Relaxed point defects in SSeMg2 (R-3m)

Each is one defect in a periodic cell, named by the atoms that it adds and removes. Nearby atoms may have rearranged, and its site needn't be the most stable one. Unless it was free, the lattice is the bulk crystal's, which may come from another functional.

S in place of one Mg atom (Mg23S13Se12, charge -3, atomic moments summing to 0.6 μB), loosely relaxed in r2SCAN+rVV10:
48
Lattice="-7.528 2.1731 -6.1487 -1.882 -7.606 -6.1487 -9.41 1.0866 6.1487" pbc="T T T"
Se -9.32 -3.112 -9.608
Mg -11.193 -2.195 -7.686
Mg -5.651 -5.466 -7.622
Mg -7.77 -2.462 -7.587
S -9.975 -4.043 -6.79
S -15.233 -4.32 -6.209
S -13.096 -1.129 -6.175
S -9.27 -0.918 -6.143
S -7.09 -4.318 -6.007
S -12.067 -4.755 -5.834
Mg -7.545 -6.48 -4.786
Mg -3.717 -6.539 -4.667
Mg -16.956 -3.289 -4.734
Mg -9.254 -3.234 -4.695
Mg -5.459 -3.225 -4.658
Mg -11.208 -0.004 -4.683
Mg -7.466 0.067 -4.653
Mg -13.298 -3.204 -4.59
Se -11.252 -2.21 -3.151
Se -9.39 -5.434 -3.147
Se -7.458 -2.168 -3.096
Se -3.726 -2.164 -3.057
Se -15.076 -2.137 -3.098
Se -13.173 1.071 -3.112
Se -9.419 1.077 -3.12
Se -5.602 1.09 -3.117
Se -5.586 -5.474 -3.04
Se -13.228 -5.489 -2.946
Mg -11.323 2.07 -1.598
Mg -7.466 -4.368 -1.521
Mg -11.248 -4.349 -1.525
Mg -13.195 -1.122 -1.505
Mg -1.849 -1.084 -1.46
Mg -9.333 -1.015 -1.529
Mg -5.653 -1.012 -1.481
Mg -15.08 2.138 -1.509
S -9.307 -3.234 -0.157
S -11.283 -6.503 -0.069
S -13.091 -3.287 -0.098
S -11.364 -0.142 -0.062
S -7.511 -0.109 0.041
S -15.002 0.022 -0.013
S -3.77 -0.029 0.027
Mg -11.234 -2.152 1.319
Mg -7.516 -2.182 1.408
Mg -13.17 1.15 1.449
Mg -9.37 0.951 1.486
Se -9.394 -1.116 3.063

Se in place of one Mg atom (Mg23S12Se13, charge -2), loosely relaxed in r2SCAN+rVV10:
48
Lattice="-7.528 2.1731 -6.1487 -1.882 -7.606 -6.1487 -9.41 1.0866 6.1487" pbc="T T T"
Se -9.372 -3.153 -9.379
Mg -7.581 -2.236 -7.662
Mg -5.696 -5.455 -7.627
Mg -11.218 -2.325 -7.625
Se -10.975 -5.296 -7.356
S -13.151 -1.122 -6.171
S -9.33 -1.075 -6.216
S -15.012 -4.347 -6.142
S -7.422 -4.284 -6.108
S -11.193 -3.897 -5.55
Mg -7.552 -6.501 -4.781
Mg -11.322 -0.097 -4.757
Mg -3.713 -6.545 -4.663
Mg -16.975 -3.287 -4.66
Mg -5.599 -3.303 -4.698
Mg -7.396 0.003 -4.732
Mg -13.272 -3.216 -4.561
Mg -9.144 -3.188 -4.596
Se -9.387 0.897 -3.414
Se -13.15 -5.459 -3.053
Se -9.331 -5.456 -3.058
Se -5.65 -5.468 -3.126
Se -15.054 -2.168 -3.064
Se -3.769 -2.215 -3.052
Se -13.176 1.03 -3.103
Se -5.604 1.081 -3.121
Se -7.444 -2.163 -3.042
Se -11.259 -2.126 -2.95
Mg -11.52 2.111 -1.555
Mg -11.248 -4.355 -1.509
Mg -7.477 -4.354 -1.484
Mg -1.858 -1.11 -1.498
Mg -5.635 -1.026 -1.471
Mg -15.047 2.161 -1.515
Mg -13.145 -1.111 -1.441
Mg -9.331 -0.987 -1.449
S -11.239 -6.515 -0.067
S -13.161 -3.305 -0.04
S -9.365 -3.3 -0.037
S -11.326 -0.05 0.045
S -15.017 0 -0.032
S -3.754 -0.012 -0.04
S -7.454 -0.224 0.118
Mg -9.318 1.13 1.341
Mg -11.273 -2.166 1.447
Mg -7.547 -2.242 1.466
Mg -13.174 1.068 1.541
Se -9.388 -1.069 3.066

Se in place of one Mg atom (Mg23S12Se13, charge -4), loosely relaxed in r2SCAN+rVV10:
48
Lattice="-7.528 2.1731 -6.1487 -1.882 -7.606 -6.1487 -9.41 1.0866 6.1487" pbc="T T T"
Se -9.36 -3.021 -9.567
Mg -5.705 -5.492 -7.571
Mg -7.692 -2.291 -7.602
Mg -11.108 -2.675 -7.539
Se -9.853 -5.054 -7.224
S -9.434 -1.224 -6.207
S -15.275 -4.26 -6.132
S -7.131 -4.275 -5.962
S -12.012 -4.061 -5.599
Mg -9.503 -3.58 -5.07
Mg -7.554 -6.547 -4.767
Mg -3.716 -6.556 -4.669
Mg -17.063 -3.319 -4.697
Mg -11.407 -0.126 -4.729
Mg -7.438 -0.048 -4.662
Mg -5.47 -3.241 -4.593
Mg -13.613 -3.177 -4.343
Se -9.49 0.868 -3.406
Se -9.397 -5.421 -3.14
Se -7.517 -2.233 -3.128
Se -3.734 -2.162 -3.071
Se -5.599 1.057 -3.134
Se -5.574 -5.52 -3.019
Se -11.315 -2.146 -2.984
Se -13.136 1.125 -3.018
Se -13.243 -5.461 -2.916
Se -15.199 -2.059 -2.93
Mg -9.313 -1.086 -1.551
Mg -7.471 -4.356 -1.474
Mg -11.295 -4.329 -1.515
Mg -5.701 -1.085 -1.513
Mg -1.914 -1.144 -1.477
Mg -13.126 -1.023 -1.459
Mg -15.052 2.167 -1.506
Mg -10.623 2.187 -1.478
S -9.375 -3.274 -0.102
S -0.06 -0.047 -0.062
S -13.105 -3.222 -0.042
S -5.666 -3.224 -0.039
S -15.014 0.03 -0.016
S -3.795 -0.037 0.008
S -11.231 0.107 -0.003
S -7.491 -0.316 0.11
Mg -9.166 1.3 1.098
Mg -11.196 -2.025 1.351
Mg -7.504 -2.222 1.538
Mg -13.161 1.159 1.486
Se -9.405 -1.04 3.096

Se in place of one Mg atom (Mg23S12Se13, charge -1, atomic moments summing to 0.7 μB), relaxed in r2SCAN+rVV10:
48
Lattice="-7.528 2.1731 -6.1487 -1.882 -7.606 -6.1487 -9.41 1.0866 6.1487" pbc="T T T"
Se -9.408 -3.188 -9.317
Mg -5.7 -5.438 -7.627
Mg -7.568 -2.258 -7.632
Mg -11.23 -2.151 -7.642
Se -10.828 -5.422 -7.461
S -9.344 -1.066 -6.202
S -15.012 -4.348 -6.147
S -7.402 -4.295 -6.081
S -11.182 -3.955 -5.709
Mg -11.35 -0.069 -4.757
Mg -7.352 -0.01 -4.755
Mg -7.54 -6.485 -4.749
Mg -3.715 -6.536 -4.703
Mg -5.589 -3.303 -4.679
Mg -16.977 -3.285 -4.642
Mg -13.254 -3.223 -4.593
Mg -9.182 -3.179 -4.616
Se -9.349 0.861 -3.445
Se -5.592 -5.497 -3.052
Se -13.149 -5.447 -3.06
Se -9.351 -5.44 -3.063
Se -15.056 -2.169 -3.072
Se -3.766 -2.174 -3.071
Se -13.178 1.057 -3.111
Se -5.607 1.093 -3.116
Se -7.45 -2.181 -3.037
Se -11.275 -2.146 -3.004
Mg -7.481 -4.366 -1.478
Mg -11.259 -4.348 -1.498
Mg -13.151 -1.111 -1.462
Mg -9.363 -1.09 -1.456
Mg -1.86 -1.093 -1.48
Mg -5.655 -0.992 -1.484
Mg -11.482 2.076 -1.516
Mg -15.039 2.167 -1.507
S -11.235 -6.508 -0.068
S -13.151 -3.286 -0.028
S -9.383 -3.301 -0.015
S -5.64 -3.256 -0.015
S -15.001 -0.004 -0.04
S -11.292 -0.026 0.026
S -3.763 0.001 -0.031
S -7.527 -0.15 0.101
Mg -11.29 -2.182 1.463
Mg -7.565 -2.224 1.475
Mg -13.184 1.099 1.524
Mg -9.37 1.058 1.51
Se -9.401 -1.105 3.092

Se in place of one Mg atom (Mg23S12Se13, charge -3, atomic moments summing to 0.6 μB), loosely relaxed in r2SCAN+rVV10:
48
Lattice="-7.528 2.1731 -6.1487 -1.882 -7.606 -6.1487 -9.41 1.0866 6.1487" pbc="T T T"
Se -9.321 -3.093 -9.619
Mg -11.184 -2.21 -7.695
Mg -5.655 -5.49 -7.606
Mg -7.725 -2.45 -7.586
Se -9.946 -4.222 -6.842
S -15.257 -4.332 -6.196
S -13.101 -1.144 -6.178
S -9.291 -0.969 -6.149
S -7.057 -4.321 -5.991
S -12.142 -4.785 -5.797
Mg -7.551 -6.487 -4.779
Mg -3.725 -6.552 -4.654
Mg -16.976 -3.308 -4.728
Mg -9.264 -3.252 -4.667
Mg -11.234 -0.026 -4.682
Mg -13.314 -3.196 -4.575
Mg -5.447 -3.235 -4.636
Mg -7.477 0.048 -4.649
Se -9.396 -5.459 -3.131
Se -15.089 -2.156 -3.089
Se -11.261 -2.227 -3.145
Se -7.459 -2.179 -3.087
Se -9.441 1.04 -3.131
Se -13.19 1.056 -3.102
Se -5.615 1.083 -3.105
Se -5.592 -5.492 -3.029
Se -3.734 -2.177 -3.044
Se -13.242 -5.505 -2.916
Mg -11.335 2.054 -1.599
Mg -11.255 -4.367 -1.516
Mg -7.473 -4.386 -1.513
Mg -13.206 -1.14 -1.497
Mg -9.34 -1.033 -1.519
Mg -5.659 -1.021 -1.472
Mg -15.093 2.127 -1.495
Mg -1.864 -1.104 -1.442
S -9.312 -3.25 -0.154
S -13.089 -3.304 -0.09
S -11.378 -0.155 -0.07
S -15.019 0.006 -0.01
S -3.782 -0.05 0.041
S -7.518 -0.142 0.058
Mg -11.236 -2.149 1.305
Mg -7.526 -2.208 1.418
Mg -9.371 0.942 1.496
Mg -13.175 1.144 1.462
Se -9.402 -1.124 3.074
S -9.423 1.081 6.094

Mg in place of one S atom (Mg25S11Se12, charge +2), loosely relaxed in r2SCAN+rVV10:
48
Lattice="-7.528 2.1731 -6.1487 -1.882 -7.606 -6.1487 -9.41 1.0866 6.1487" pbc="T T T"
Se -9.417 -3.254 -9.249
Mg -9.395 -5.423 -7.63
Mg -5.66 -5.43 -7.623
Mg -11.341 -2.247 -7.629
Mg -7.533 -2.184 -7.623
S -9.413 -1.092 -6.168
S -15.008 -4.373 -6.083
S -11.285 -4.354 -6.101
S -7.558 -4.363 -6.126
S -3.774 -4.335 -6.145
S -5.642 -1.099 -6.145
Mg -11.22 0.042 -4.753
Mg -7.552 -6.528 -4.661
Mg -9.43 -3.274 -4.66
Mg -5.734 -3.31 -4.697
Mg -13.156 -3.231 -4.66
Mg -3.809 -6.474 -4.64
Mg -16.923 -3.249 -4.642
Mg -7.512 -0.061 -4.639
Se -3.902 -2.252 -3.164
Se -11.287 -2.039 -3.156
Se -13.055 1.025 -3.156
Se -5.698 -5.47 -3.069
Se -15.051 -2.169 -3.059
Se -7.586 -2.199 -3.068
Se -9.349 1.122 -3.111
Se -5.646 1.079 -3.101
Se -13.094 -5.472 -2.9
Se -9.468 -5.465 -2.878
Mg -2.332 -1.345 -1.572
Mg -11.263 -3.831 -1.506
Mg -5.735 -1.091 -1.479
Mg -9.382 -1.009 -1.468
Mg -14.593 1.942 -1.507
Mg -11.21 2.16 -1.468
Mg -7.505 -4.333 -1.431
Mg -13.19 -1.094 -1.449
S -5.642 -3.257 -0.021
S -11.282 0.007 0.035
S -7.533 0.012 0.048
S -3.77 0.001 -0.02
S -9.41 -3.201 0.066
Mg -11.308 -2.158 1.51
Mg -7.493 -2.171 1.488
Mg -13.168 1.068 1.511
Mg -9.413 1.086 1.489
Se -9.406 -0.994 3.25
Mg -9.423 1.078 5.096

Mg in place of one S atom (Mg25S11Se12, charge +4), loosely relaxed in r2SCAN+rVV10:
48
Lattice="-7.528 2.1731 -6.1487 -1.882 -7.606 -6.1487 -9.41 1.0866 6.1487" pbc="T T T"
Mg -9.436 -5.112 -10.51
Se -9.361 -3.156 -9.159
Mg -5.63 -5.41 -7.679
Mg -11.356 -2.183 -7.649
Mg -7.459 -2.16 -7.649
Mg -9.382 -5.395 -7.503
S -15.022 -4.409 -6.184
S -11.275 -4.363 -6.18
S -7.5 -4.37 -6.151
S -13.215 -1.139 -6.158
S -9.398 -1.054 -6.248
S -3.689 -4.546 -6.119
Mg -11.322 -0.03 -4.861
Mg -4.554 -6.405 -4.753
Mg -7.707 -6.498 -4.676
Mg -13.038 -3.269 -4.678
Mg -9.424 -3.317 -4.698
Mg -5.66 -3.294 -4.725
Mg -7.541 -0.474 -4.675
Mg -16.259 -3.042 -4.609
Se -9.377 1.2 -3.407
Se -5.725 1.189 -3.335
Se -3.866 -2.197 -3.197
Se -13.037 1.111 -3.178
Se -11.2 -2.064 -3.139
Se -13.174 -5.455 -3.047
Se -9.51 -5.477 -2.99
Se -5.788 -5.367 -2.995
Se -7.572 -2.276 -3.026
Se -14.839 -2.088 -2.943
Mg -11.33 -4.121 -1.68
Mg -2.09 -1.23 -1.721
Mg -14.831 2.027 -1.664
Mg -5.735 -1.21 -1.497
Mg -13.032 -0.986 -1.493
Mg -11.25 2.21 -1.488
Mg -7.614 -4.395 -1.436
Mg -9.387 -1.161 -1.436
S -3.9 -0.041 -0.222
S -11.239 -0.018 -0.054
S -7.566 -0.006 -0.08
S -9.453 -3.377 0.042
S -15.039 0.009 -0.047
Mg -13.126 1.062 1.416
Mg -11.284 -2.174 1.476
Mg -7.473 -2.115 1.485
Mg -9.433 1.075 1.468
Se -9.379 -1.049 3.108

Mg in place of one S atom (Mg25S11Se12, charge -2), relaxed in r2SCAN+rVV10:
48
Lattice="-7.528 2.1731 -6.1487 -1.882 -7.606 -6.1487 -9.41 1.0866 6.1487" pbc="T T T"
Se -9.397 -3.264 -9.264
Mg -9.381 -5.415 -7.676
Mg -5.644 -5.441 -7.651
Mg -7.537 -2.166 -7.652
Mg -11.305 -2.258 -7.646
S -14.815 -4.333 -6.151
S -7.524 -4.341 -6.178
S -11.258 -4.418 -6.146
S -3.843 -4.23 -6.141
S -9.538 -1.3 -6.131
S -5.583 -1.21 -6.141
Mg -3.777 -6.538 -4.869
Mg -16.937 -3.264 -4.898
Mg -7.544 0.001 -4.866
Mg -7.605 -6.481 -4.672
Mg -9.415 -3.342 -4.673
Mg -5.656 -3.264 -4.687
Mg -11.287 0.004 -4.69
Mg -13.124 -3.288 -4.64
Se -5.622 -5.452 -3.121
Se -9.391 -5.422 -3.058
Se -15.082 -2.187 -3.132
Se -3.795 -2.19 -3.06
Se -11.297 -2.148 -3.063
Se -7.535 -2.142 -3.121
Se -13.156 1.07 -3.063
Se -9.403 1.091 -3.1
Se -5.643 1.098 -3.111
Se -13.155 -5.451 -3.015
Mg -7.508 -4.334 -1.489
Mg -13.222 -1.114 -1.471
Mg -5.729 -1.058 -1.495
Mg -9.388 -1.005 -1.476
Mg -11.209 2.154 -1.478
Mg -11.244 -4.061 -1.315
Mg -2.173 -1.245 -1.297
Mg -14.785 2.075 -1.312
S -5.647 -3.26 -0.012
S -9.28 -3.059 0.001
S -11.296 -0.002 0.016
S -4.018 -0.004 0.02
S -7.577 0.066 0
Mg -11.265 -2.159 1.518
Mg -7.531 -2.113 1.512
Mg -13.149 1.103 1.516
Mg -9.433 1.073 1.538
Se -9.418 -1.057 3.141
Mg -9.437 1.072 5.734

Mg in place of one S atom (Mg25S11Se12, charge +3, atomic moments summing to 0.3 μB), loosely relaxed in r2SCAN+rVV10:
48
Lattice="-7.528 2.1731 -6.1487 -1.882 -7.606 -6.1487 -9.41 1.0866 6.1487" pbc="T T T"
Se -9.417 -3.269 -9.27
Mg -9.394 -5.422 -7.635
Mg -5.679 -5.425 -7.609
Mg -11.344 -2.251 -7.631
Mg -7.539 -2.204 -7.608
S -9.399 -1.085 -6.163
S -15.021 -4.357 -6.053
S -11.284 -4.357 -6.109
S -7.567 -4.369 -6.118
S -3.766 -4.356 -6.132
S -5.656 -1.083 -6.132
Mg -7.545 -6.544 -4.673
Mg -9.44 -3.261 -4.673
Mg -5.754 -3.321 -4.692
Mg -13.135 -3.21 -4.665
Mg -11.222 0.042 -4.744
Mg -3.908 -6.414 -4.568
Mg -7.51 -0.177 -4.567
Mg -16.805 -3.183 -4.539
Se -3.923 -2.264 -3.177
Se -11.275 -2.037 -3.152
Se -13.049 1.035 -3.152
Se -9.33 1.134 -3.151
Se -5.658 1.085 -3.121
Se -5.74 -5.456 -3.035
Se -7.596 -2.241 -3.034
Se -15.009 -2.144 -3.015
Se -13.128 -5.46 -2.922
Se -9.463 -5.461 -2.861
Mg -2.388 -1.378 -1.551
Mg -11.247 -3.773 -1.469
Mg -5.74 -1.092 -1.482
Mg -9.377 -0.999 -1.475
Mg -14.539 1.927 -1.469
Mg -11.201 2.159 -1.476
Mg -7.508 -4.334 -1.375
Mg -13.167 -1.082 -1.436
S -5.629 -3.249 -0.01
S -11.286 0.004 0.023
S -7.534 0.014 0.041
S -3.758 0.009 -0.015
S -9.403 -3.222 0.096
Mg -9.42 1.082 1.427
Mg -11.317 -2.161 1.516
Mg -7.466 -2.163 1.483
Mg -13.176 1.06 1.515
Se -9.411 -1.031 3.228
Mg -9.432 1.075 4.667

Mg in place of one S atom (Mg25S11Se12, charge +1, atomic moments summing to 0.3 μB), loosely relaxed in r2SCAN+rVV10:
48
Lattice="-7.528 2.1731 -6.1487 -1.882 -7.606 -6.1487 -9.41 1.0866 6.1487" pbc="T T T"
Se -9.409 -3.253 -9.24
Mg -9.401 -5.427 -7.64
Mg -5.656 -5.429 -7.621
Mg -11.328 -2.236 -7.626
Mg -7.531 -2.183 -7.62
S -9.427 -1.104 -6.163
S -14.985 -4.362 -6.099
S -11.283 -4.359 -6.111
S -7.574 -4.373 -6.121
S -3.83 -4.266 -6.132
S -5.611 -1.182 -6.133
Mg -3.731 -6.459 -4.735
Mg -13.164 -3.254 -4.662
Mg -5.733 -3.308 -4.688
Mg -16.926 -3.25 -4.663
Mg -11.238 0.032 -4.732
Mg -7.461 0 -4.736
Mg -7.563 -6.523 -4.641
Mg -9.431 -3.288 -4.641
Se -5.67 -5.471 -3.084
Se -15.057 -2.173 -3.07
Se -7.574 -2.174 -3.084
Se -3.89 -2.245 -3.143
Se -11.297 -2.077 -3.131
Se -13.094 1.035 -3.132
Se -9.349 1.123 -3.138
Se -5.642 1.086 -3.092
Se -13.14 -5.482 -2.953
Se -9.477 -5.471 -2.886
Mg -2.277 -1.316 -1.562
Mg -7.51 -4.335 -1.456
Mg -13.193 -1.097 -1.454
Mg -5.719 -1.085 -1.478
Mg -9.38 -1.016 -1.482
Mg -11.217 2.165 -1.482
Mg -11.327 -3.869 -1.428
Mg -14.663 1.905 -1.43
S -5.642 -3.257 -0.021
S -11.274 0.012 0.012
S -7.534 0.016 0.038
S -3.785 -0.006 -0.015
S -9.387 -3.185 0.05
Mg -7.519 -2.166 1.486
Mg -11.292 -2.149 1.515
Mg -13.155 1.076 1.516
Mg -9.417 1.083 1.504
Se -9.436 -1.032 3.195
Mg -9.356 1.121 5.244

Mg in place of one S atom (Mg25S11Se12, charge -1, atomic moments summing to 0.3 μB), loosely relaxed in r2SCAN+rVV10:
48
Lattice="-7.528 2.1731 -6.1487 -1.882 -7.606 -6.1487 -9.41 1.0866 6.1487" pbc="T T T"
Se -9.393 -3.244 -9.236
Mg -9.39 -5.421 -7.668
Mg -5.645 -5.436 -7.633
Mg -11.303 -2.237 -7.623
Mg -7.533 -2.168 -7.632
S -11.268 -4.396 -6.141
S -7.553 -4.359 -6.141
S -14.901 -4.345 -6.149
S -3.855 -4.214 -6.142
S -9.486 -1.211 -6.141
S -5.577 -1.229 -6.142
Mg -3.739 -6.438 -4.812
Mg -16.93 -3.253 -4.768
Mg -7.447 -0.019 -4.812
Mg -7.59 -6.504 -4.654
Mg -13.151 -3.289 -4.663
Mg -9.428 -3.32 -4.654
Mg -5.688 -3.283 -4.68
Mg -11.266 0.016 -4.707
Se -5.64 -5.455 -3.104
Se -15.071 -2.18 -3.112
Se -7.545 -2.156 -3.104
Se -3.823 -2.207 -3.087
Se -11.3 -2.133 -3.088
Se -13.144 1.061 -3.089
Se -9.367 1.113 -3.149
Se -5.625 1.094 -3.087
Se -13.177 -5.457 -3.027
Se -9.443 -5.452 -2.975
Mg -7.52 -4.341 -1.475
Mg -13.197 -1.099 -1.478
Mg -5.707 -1.064 -1.473
Mg -9.383 -1.015 -1.491
Mg -11.217 2.163 -1.491
Mg -11.331 -4.022 -1.36
Mg -2.17 -1.251 -1.445
Mg -14.796 1.977 -1.362
S -5.646 -3.26 -0.012
S -9.331 -3.122 0.001
S -11.275 0.011 -0.009
S -7.561 0.047 0.008
S -3.908 -0.003 0.008
Mg -11.274 -2.157 1.499
Mg -7.542 -2.136 1.486
Mg -13.152 1.095 1.499
Mg -9.429 1.077 1.532
Se -9.433 -1.075 3.122
Mg -9.407 1.089 5.699

Mg in place of one Se atom (Mg25S12Se11, charge +4), loosely relaxed in r2SCAN+rVV10:
48
Lattice="-7.528 2.1731 -6.1487 -1.882 -7.606 -6.1487 -9.41 1.0866 6.1487" pbc="T T T"
Se -9.394 -3.241 -9.285
Mg -9.353 -5.384 -7.69
Mg -11.253 -2.147 -7.663
Mg -5.69 -5.372 -7.607
Mg -7.506 -2.201 -7.636
S -11.224 -4.292 -6.182
S -9.335 -1.006 -6.198
S -7.58 -4.361 -6.102
S -14.913 -4.29 -6.079
S -3.865 -4.331 -6.082
S -13.073 -0.98 -6.084
S -5.66 -1.243 -6.044
Mg -7.352 -6.558 -4.876
Mg -9.392 -3.049 -4.852
Mg -16.875 -3.207 -4.665
Mg -13.078 -3.187 -4.681
Mg -11.203 0.06 -4.697
Mg -3.84 -6.441 -4.585
Mg -5.681 -3.285 -4.592
Mg -7.501 -0.098 -4.604
Se -12.859 -5.43 -3.142
Se -15.019 -2.176 -3.083
Se -11.237 -2.175 -3.103
Se -3.758 -2.172 -3.063
Se -9.375 1.12 -3.124
Se -5.58 1.085 -3.12
Se -13.337 1.318 -3.06
Se -5.765 -5.395 -3.044
Se -7.58 -2.276 -3.045
Mg -11.3 2.23 -1.577
Mg -13.253 -1.122 -1.531
Mg -9.376 -1.098 -1.549
Mg -5.626 -1.071 -1.518
Mg -1.938 -1.148 -1.498
Mg -7.322 -4.222 -1.266
Mg -11.434 -3.979 -1.219
Mg -14.657 1.862 -0.929
S -11.007 -6.456 -0.257
S -11.438 -0.047 -0.155
S -9.363 -3.254 -0.05
S -3.652 0.042 -0.056
S -7.524 0.077 -0.001
Mg -9.637 1.039 0.862
Mg -7.493 -2.147 1.445
Mg -11.35 -2.151 1.472
Mg -13.076 1.029 1.584
Se -9.412 -1.118 2.955
Mg -8.772 1.144 3.537

Mg in place of one Se atom (Mg25S12Se11, charge -2), relaxed in r2SCAN+rVV10:
48
Lattice="-7.528 2.1731 -6.1487 -1.882 -7.606 -6.1487 -9.41 1.0866 6.1487" pbc="T T T"
Se -9.438 -3.223 -9.235
Mg -9.403 -5.43 -7.676
Mg -5.589 -5.429 -7.683
Mg -11.371 -2.178 -7.7
Mg -7.498 -2.133 -7.681
S -11.398 -4.314 -6.349
S -7.488 -4.326 -6.319
S -9.426 -1.103 -6.178
S -14.953 -4.383 -5.97
S -7.563 2.149 -6.009
Mg -7.635 -6.577 -4.848
Mg -9.506 -3.328 -4.833
Mg -5.686 -3.283 -4.741
Mg -11.315 -0.016 -4.667
Mg -3.819 -6.521 -4.645
Mg -16.949 -3.268 -4.638
Mg -13.098 -3.289 -4.623
Mg -7.555 -0.048 -4.643
Mg -9.373 -5.424 -3.094
Se -5.766 -5.41 -3.141
Se -7.56 -2.275 -3.139
Se -15.029 -2.159 -3.099
Se -3.764 -2.175 -3.09
Se -11.321 -2.132 -3.086
Se -13.147 1.04 -3.086
Se -5.621 1.045 -3.086
Se -9.437 1.071 -3.082
Se -13.058 -5.456 -3.035
Mg -9.427 -1.17 -1.554
Mg -5.685 -1.155 -1.554
Mg -11.37 2.201 -1.552
Mg -13.151 -1.074 -1.507
Mg -1.842 -1.068 -1.439
Mg -7.625 -4.397 -1.255
Mg -11.168 -4.312 -1.349
Mg -14.97 2.253 -1.347
S -7.552 -0.112 -0.206
S -13.151 -3.257 -0.001
S -5.661 -3.269 -0.029
S -15.039 0.016 -0.001
S -11.273 0.008 0.002
S -3.781 -0.009 -0.031
S -9.388 -3.155 0.18
Mg -9.301 1.143 1.262
Mg -11.255 -2.112 1.523
Mg -7.511 -2.094 1.527
Mg -13.097 1.087 1.523
Se -9.376 -0.993 3.114

Mg in place of one Se atom (Mg25S12Se11, charge +3, atomic moments summing to 0.3 μB), relaxed in r2SCAN+rVV10:
48
Lattice="-7.528 2.1731 -6.1487 -1.882 -7.606 -6.1487 -9.41 1.0866 6.1487" pbc="T T T"
Se -9.39 -3.216 -9.265
Mg -9.351 -5.402 -7.68
Mg -11.27 -2.15 -7.654
Mg -5.669 -5.407 -7.614
Mg -7.515 -2.204 -7.621
S -14.998 -4.343 -6.15
S -11.244 -4.334 -6.178
S -9.35 -1.038 -6.185
S -7.573 -4.371 -6.115
S -3.879 -4.299 -6.065
S -5.662 -1.221 -6.063
S -13.104 -1.045 -6.126
Mg -7.418 -6.562 -4.8
Mg -9.391 -3.144 -4.798
Mg -16.904 -3.242 -4.682
Mg -13.121 -3.221 -4.697
Mg -11.226 0.036 -4.69
Mg -3.807 -6.472 -4.635
Mg -5.677 -3.282 -4.587
Mg -7.506 -0.063 -4.634
Se -12.971 -5.404 -3.117
Se -5.739 -5.423 -3.053
Se -7.563 -2.262 -3.054
Se -15.043 -2.172 -3.084
Se -11.241 -2.196 -3.099
Se -3.726 -2.152 -3.06
Se -13.174 1.144 -3.1
Se -9.351 1.12 -3.123
Se -5.59 1.079 -3.115
Mg -10.513 -6.081 -2.638
Mg -9.372 -1.089 -1.557
Mg -11.276 2.203 -1.558
Mg -13.226 -1.118 -1.541
Mg -5.615 -1.082 -1.505
Mg -1.89 -1.096 -1.475
Mg -7.411 -4.281 -1.345
Mg -11.453 -3.933 -1.178
Mg -14.77 1.822 -1.163
S -11.115 -6.427 -0.197
S -11.393 -0.062 -0.111
S -9.381 -3.219 -0.009
S -7.496 0.033 -0.024
S -3.689 0.023 -0.037
Mg -9.576 0.995 0.961
Mg -7.471 -2.152 1.451
Mg -11.289 -2.117 1.529
Mg -13.122 1.054 1.529
Se -9.279 -0.934 3.034

Mg in place of one Se atom (Mg25S12Se11, charge +1, atomic moments summing to 0.3 μB), loosely relaxed in r2SCAN+rVV10:
48
Lattice="-7.528 2.1731 -6.1487 -1.882 -7.606 -6.1487 -9.41 1.0866 6.1487" pbc="T T T"
Se -9.419 -3.247 -9.225
Mg -9.397 -5.432 -7.616
Mg -5.649 -5.428 -7.64
Mg -11.292 -2.169 -7.648
Mg -7.526 -2.187 -7.641
S -15.061 -4.333 -6.176
S -9.39 -1.038 -6.186
S -11.279 -4.362 -6.129
S -7.574 -4.364 -6.113
S -3.802 -4.347 -6.125
S -13.118 -1.056 -6.115
S -5.66 -1.146 -6.115
Mg -7.438 -6.641 -4.766
Mg -9.446 -3.08 -4.771
Mg -3.754 -6.526 -4.666
Mg -16.942 -3.259 -4.688
Mg -13.152 -3.262 -4.654
Mg -7.525 0.01 -4.665
Mg -5.665 -3.285 -4.647
Mg -11.264 0.02 -4.646
Mg -9.449 -5.458 -3.057
Se -13.104 -5.434 -3.107
Se -5.701 -5.432 -3.053
Se -15.064 -2.185 -3.079
Se -7.548 -2.217 -3.074
Se -3.758 -2.174 -3.076
Se -11.306 -2.137 -3.089
Se -13.153 1.05 -3.073
Se -9.39 1.101 -3.078
Se -5.631 1.073 -3.08
Mg -13.195 -1.109 -1.515
Mg -9.416 -1.115 -1.517
Mg -5.638 -1.094 -1.507
Mg -1.856 -1.062 -1.504
Mg -11.309 2.176 -1.509
Mg -11.385 -4.201 -1.375
Mg -14.997 1.967 -1.367
Mg -7.391 -4.239 -1.312
S -11.233 -6.503 -0.047
S -9.389 -3.237 0.023
S -11.348 -0.036 -0.045
S -7.542 -0.019 -0.03
S -3.726 0.002 -0.027
Mg -9.555 0.973 1.278
Mg -11.292 -2.167 1.504
Mg -7.514 -2.146 1.503
Mg -13.166 1.081 1.499
Se -9.378 -1.036 3.065
